Relaxed structures: Pnma Mg2SiO4(010) on P42/mnm SnO2(100)

1 cell of Mg2SiO4(010) on 3 of SnO2(100), with [001] along [010]; the film is strained by +0.3% and −5.0% in the plane and +1.7% along its normal. The learned potential PET-MAD placed the film on the substrate, for up to three pairs of terminations. DFT then relaxed up to 6 Å on each side of the interface, with the rest of the substrate held and the rest of the film rigid, and the same atoms of each slab alone.

The interface (28 Mg, 104 O, 14 Si and 24 Sn atoms), relaxed in r2SCAN+rVV10:
170
Lattice="0 4.7519 0 -9.6145 0 0 0 0 53.76" pbc="T T F"
O -6.41 1.725 6.806
O -3.206 1.725 6.806
O -0.001 1.725 6.806
Sn -8.013 2.321 7.84
Sn -4.808 2.321 7.84
Sn -1.603 2.321 7.84
O -6.41 3.425 8.7
O -3.205 3.425 8.7
O 0 3.425 8.7
O -8.013 0.973 9.357
O -4.809 0.973 9.357
O -1.604 0.973 9.357
Sn -6.411 0.005 10.242
Sn -3.206 0.005 10.242
Sn -0.001 0.005 10.242
O -8.013 3.822 11.15
O -4.809 3.822 11.15
O -1.604 3.822 11.15
O -6.41 1.451 11.701
O -3.205 1.451 11.701
O 0 1.451 11.701
Sn -8.012 2.376 12.614
Sn -4.807 2.376 12.614
Sn -1.602 2.376 12.614
O -6.41 3.3 13.538
O -3.205 3.3 13.538
O 0 3.3 13.538
O -8.012 0.923 14.066
O -4.807 0.923 14.066
O -1.602 0.923 14.066
Sn -6.41 0 14.99
Sn -3.205 0 14.99
Sn 0 0 14.99
O -8.012 3.828 15.914
O -4.807 3.828 15.914
O -1.602 3.828 15.914
O -6.41 1.452 16.442
O -3.205 1.452 16.442
O 0 1.452 16.442
Sn -8.012 2.376 17.366
Sn -4.807 2.376 17.366
Sn -1.602 2.376 17.366
O -6.41 3.3 18.29
O -3.205 3.3 18.29
O 0 3.3 18.29
O -8.012 0.923 18.819
O -4.807 0.923 18.819
O -1.602 0.923 18.819
Sn -6.41 0 19.742
Sn -3.205 0 19.742
Sn 0 0 19.742
O -7.998 3.804 20.633
O -4.822 3.799 20.625
O -1.607 3.81 20.618
O -0.01 1.45 21.189
O -6.412 1.393 21.277
O -3.211 1.399 21.268
Sn -8.043 2.37 22.117
Sn -4.813 2.373 22.099
Sn -1.584 2.451 22.13
O -9.573 3.422 22.933
O -3.265 3.431 22.876
O -6.412 3.345 22.988
O -1.554 1.073 23.593
O -8.056 0.996 23.674
O -4.841 1.192 23.874
Sn -3.133 0.035 24.387
Sn -6.511 4.653 24.492
Sn -0.035 4.743 24.587
O -1.633 3.689 25.056
O -8.118 3.722 25.432
O -4.716 3.922 25.399
Mg -4.835 2.089 26.013
O -6.696 1.117 26.137
O -2.898 1.378 26.116
O -0.193 1.365 26.525
Si -1.64 1.959 27.065
Mg -8.125 2.481 27.087
Si -6.315 0.284 27.54
O -6.321 3.438 27.497
O -1.649 3.492 27.521
O -4.855 0.978 27.743
Mg -3.25 4.624 27.689
O -2.006 1.197 28.531
O -7.209 0.989 28.69
Mg -0.647 4.564 28.838
Mg -5.608 2.324 29.013
O -8.709 3.285 29.083
O -3.901 3.547 29.206
O -9.442 0.997 30.419
Mg -2.784 2.164 30.362
Si -9.38 2.612 30.423
O -1.232 3.356 30.45
Mg -7.67 4.729 30.449
O -4.615 1.148 30.463
O -6.075 3.586 30.485
Si -4.585 4.289 30.49
O -8.691 3.313 31.756
O -3.898 3.572 31.761
Mg -5.485 2.249 31.959
Mg -0.675 4.625 31.96
O -7.072 0.927 32.158
O -2.279 1.186 32.163
Si -6.395 0.228 33.47
O -4.923 0.967 33.471
O -0.122 1.173 33.47
Si -1.597 1.894 33.47
Mg -8.147 2.332 33.47
O -6.36 3.369 33.47
O -1.529 3.505 33.47
Mg -3.336 4.545 33.469
O -7.071 0.927 34.783
O -2.277 1.186 34.778
Mg -5.484 2.248 34.981
Mg -0.677 4.625 34.982
O -8.692 3.312 35.183
O -3.897 3.572 35.179
O -9.441 0.993 36.492
O -4.612 1.129 36.492
Mg -2.824 2.167 36.493
Si -9.373 2.604 36.492
O -1.233 3.325 36.493
O -6.049 3.532 36.491
Si -4.576 4.271 36.491
Mg -7.634 4.704 36.492
O -8.691 3.313 37.799
O -3.898 3.572 37.804
Mg -5.485 2.249 38.002
Mg -0.675 4.625 38.003
O -7.072 0.927 38.201
O -2.279 1.186 38.206
Si -6.395 0.228 39.513
O -4.923 0.967 39.514
O -0.122 1.173 39.514
Si -1.597 1.894 39.514
Mg -8.147 2.332 39.513
O -6.36 3.369 39.513
O -1.529 3.505 39.513
Mg -3.336 4.545 39.513
O -7.071 0.927 40.826
O -2.277 1.186 40.822
Mg -5.484 2.248 41.024
Mg -0.677 4.625 41.025
O -8.692 3.312 41.226
O -3.897 3.572 41.222
O -4.638 1.115 42.512
O -1.22 3.391 42.545
O -6.069 3.533 42.532
Si -4.59 4.258 42.514
Mg -7.661 4.698 42.52
O -9.405 1.022 42.568
Mg -2.777 2.185 42.56
Si -9.389 2.638 42.566
O -3.901 3.505 43.783
O -8.655 3.302 43.876
Mg -5.552 2.199 43.978
Mg -0.521 0.014 44.278
O -7.188 0.833 44.332
O -2.139 1.308 44.252
Mg -3.183 4.696 45.195
O -4.896 0.761 45.277
O -1.592 3.684 45.549
Si -6.37 0.136 45.584
Mg -8.115 2.194 45.562
Si -1.706 2.095 45.691
O -6.271 3.263 45.667
O -0.232 1.425 45.873
O -2.966 1.742 46.688
Mg -4.949 1.964 46.801
O -6.77 0.947 46.917

The strained slab of Pnma Mg2SiO4(010) alone (28 Mg, 56 O and 14 Si atoms), relaxed in r2SCAN+rVV10:
98
Lattice="0 4.7519 0 -9.6145 0 0 0 0 34.56" pbc="T T F"
O -6.873 1.147 6.842
Mg -5.051 2.172 6.962
O -3.074 1.953 7.074
O -0.336 1.629 7.885
Si -1.811 2.3 8.074
O -6.372 3.469 8.092
Si -6.475 0.341 8.18
Mg -8.221 2.393 8.206
O -1.693 3.89 8.221
O -5 0.965 8.488
Mg -3.282 0.144 8.58
O -7.294 1.035 9.43
Mg -0.626 0.216 9.492
O -2.244 1.514 9.511
Mg -5.656 2.402 9.789
O -8.757 3.505 9.891
O -4.009 3.704 9.983
O -9.512 1.226 11.195
O -4.746 1.314 11.25
Mg -2.883 2.389 11.22
Si -9.496 2.844 11.203
O -1.328 3.599 11.217
O -6.18 3.728 11.233
Mg -7.765 0.15 11.261
Si -4.7 4.455 11.256
O -8.799 3.515 12.544
O -4.006 3.774 12.549
Mg -0.783 0.075 12.748
Mg -5.593 2.451 12.748
O -7.18 1.129 12.946
O -2.387 1.388 12.951
Si -6.503 0.43 14.259
O -5.031 1.169 14.259
O -0.231 1.375 14.259
Si -1.705 2.096 14.259
Mg -8.255 2.534 14.258
O -6.468 3.571 14.259
O -1.637 3.707 14.258
Mg -3.444 4.747 14.258
O -7.179 1.129 15.572
O -2.385 1.388 15.567
Mg -0.785 0.075 15.77
Mg -5.591 2.45 15.769
O -8.8 3.514 15.972
O -4.005 3.774 15.967
Mg -7.742 0.154 17.281
O -9.549 1.196 17.281
O -4.72 1.331 17.28
Mg -2.932 2.369 17.281
Si -9.481 2.806 17.28
O -1.341 3.526 17.281
O -6.157 3.734 17.28
Si -4.684 4.473 17.28
O -8.799 3.515 18.588
O -4.006 3.774 18.592
Mg -0.783 0.075 18.791
Mg -5.593 2.451 18.791
O -7.18 1.129 18.989
O -2.387 1.388 18.994
Si -6.503 0.43 20.302
O -5.031 1.169 20.302
O -0.231 1.375 20.302
Si -1.705 2.096 20.302
Mg -8.255 2.534 20.302
O -6.468 3.571 20.302
O -1.637 3.707 20.302
Mg -3.444 4.747 20.301
O -7.179 1.129 21.615
O -2.385 1.388 21.61
Mg -0.785 0.075 21.813
Mg -5.591 2.45 21.812
O -8.8 3.514 22.015
O -4.005 3.774 22.01
Mg -7.769 0.148 23.308
O -4.746 1.317 23.3
Mg -2.885 2.387 23.348
O -1.328 3.593 23.334
O -6.177 3.735 23.32
Si -4.698 4.46 23.303
O -9.513 1.224 23.356
Si -9.497 2.84 23.355
O -4.008 3.707 24.571
O -8.763 3.504 24.664
Mg -5.66 2.401 24.767
O -2.247 1.51 25.041
Mg -0.629 0.216 25.067
O -7.296 1.035 25.121
Mg -3.291 0.146 25.983
O -5.004 0.963 26.065
O -1.7 3.886 26.337
Si -6.478 0.338 26.372
Mg -8.223 2.396 26.351
Si -1.814 2.297 26.48
O -6.379 3.465 26.455
O -0.34 1.627 26.662
O -3.074 1.943 27.476
Mg -5.057 2.166 27.59
O -6.878 1.149 27.706
